Relaxed surfaces of PtNiSi2 (P21/m)

Miller indices refer to the conventional cell with roughly a = 5.4 Å, b = 3.5 Å, c = 5.8 Å, beta = 90.3°. A slab's termination, or an adsorbate's site, needn't be the most stable one. Unless it was free, the lattice is the bulk crystal's, which may come from another functional.

A (011) slab (6 Ni, 6 Pt and 12 Si atoms), relaxed in RPBE:
24
Lattice="5.3781 0 0 -0.0344 6.9062 0 0 0 22.2965" pbc="T T F"
Si 3.532 0.721 7.215
Si 4.307 4.183 7.285
Pt 5.347 2.152 8.087
Ni 2.648 5.563 8.149
Pt 5.291 6.201 8.214
Ni 2.716 2.789 8.367
Si 1.775 0.721 9.041
Si 1.015 4.179 9.038
Si 4.242 2.564 10.187
Si 3.585 6.031 10.17
Pt 0.003 0.576 11.041
Ni 2.641 4.002 10.99
Ni 2.703 1.103 11.306
Pt 5.341 4.529 11.256
Si 1.102 2.541 12.109
Si 1.724 5.98 12.126
Si 4.329 0.926 13.259
Si 3.569 4.384 13.256
Ni 2.628 2.315 13.93
Pt 0.018 5.81 14.083
Ni 2.661 6.448 14.148
Pt -0.004 2.953 14.21
Si 1.037 0.922 15.011
Si 1.812 4.384 15.081

A (011) slab with H added as an adsorbate (1 H, 6 Ni, 6 Pt and 12 Si atoms), relaxed in RPBE with the first 14 atoms held:
25
Lattice="5.3781 0 0 -0.0344 6.9062 0 0 0 22.2965" pbc="T T F"
Si 3.532 0.721 5.965
Si 4.307 4.183 6.035
Pt 5.347 2.152 6.837
Ni 2.648 5.563 6.899
Pt 5.291 6.201 6.964
Ni 2.716 2.789 7.117
Si 1.775 0.721 7.791
Si 1.015 4.179 7.788
Si 4.242 2.564 8.937
Si 3.585 6.031 8.92
Ni 2.641 4.002 9.74
Pt 0.003 0.576 9.791
Pt 5.341 4.529 10.006
Ni 2.703 1.103 10.056
Si 1.109 2.541 10.844
Si 1.724 5.984 10.873
Si 4.296 0.905 12.026
Si 3.533 4.373 11.999
Ni 2.593 2.304 12.723
Pt -0.005 5.791 12.804
Pt 5.352 2.933 12.915
Ni 2.632 6.426 12.915
Si 1.002 0.89 13.84
Si 1.777 4.37 13.783
H 0.693 0.929 15.31

A (011) slab with CO added as an adsorbate (1 C, 6 Ni, 1 O, 6 Pt and 12 Si atoms), relaxed in RPBE with the first 14 atoms held:
26
Lattice="5.3781 0 0 -0.0344 6.9062 0 0 0 22.2965" pbc="T T F"
Si 3.532 0.721 5.965
Si 4.307 4.183 6.035
Pt 5.347 2.152 6.837
Ni 2.648 5.563 6.899
Pt 5.291 6.201 6.964
Ni 2.716 2.789 7.117
Si 1.775 0.721 7.791
Si 1.015 4.179 7.788
Si 4.242 2.564 8.937
Si 3.585 6.031 8.92
Ni 2.641 4.002 9.74
Pt 0.003 0.576 9.791
Pt 5.341 4.529 10.006
Ni 2.703 1.103 10.056
Si 1.109 2.546 10.855
Si 1.74 5.976 10.853
Si 4.276 0.892 11.991
Si 3.518 4.341 12.009
Ni 2.604 2.291 12.717
Pt -0.021 5.765 12.794
Ni 2.648 6.383 12.908
Pt 5.336 2.909 12.952
Si 1.033 0.861 13.712
Si 1.757 4.348 13.81
C 0.635 0.778 15.522
O 0.446 0.707 16.663

A (011) slab with CO added as an adsorbate (1 C, 6 Ni, 1 O, 6 Pt and 12 Si atoms), relaxed in RPBE with the first 14 atoms held:
26
Lattice="5.3781 0 0 -0.0344 6.9062 0 0 0 22.2965" pbc="T T F"
Si 3.532 0.721 5.965
Si 4.307 4.183 6.035
Pt 5.347 2.152 6.837
Ni 2.648 5.563 6.899
Pt 5.291 6.201 6.964
Ni 2.716 2.789 7.117
Si 1.775 0.721 7.791
Si 1.015 4.179 7.788
Si 4.242 2.564 8.937
Si 3.585 6.031 8.92
Ni 2.641 4.002 9.74
Pt 0.003 0.576 9.791
Pt 5.341 4.529 10.006
Ni 2.703 1.103 10.056
Si 1.074 2.533 10.838
Si 1.742 5.99 10.966
Si 4.247 0.866 11.972
Si 3.53 4.354 11.985
Ni 2.56 2.285 12.637
Pt 0.024 5.761 12.771
Pt 5.278 2.889 12.919
Ni 2.671 6.418 13.228
Si 0.859 0.887 13.841
Si 1.733 4.224 13.789
C 3.137 6.496 14.991
O 3.391 6.542 16.116
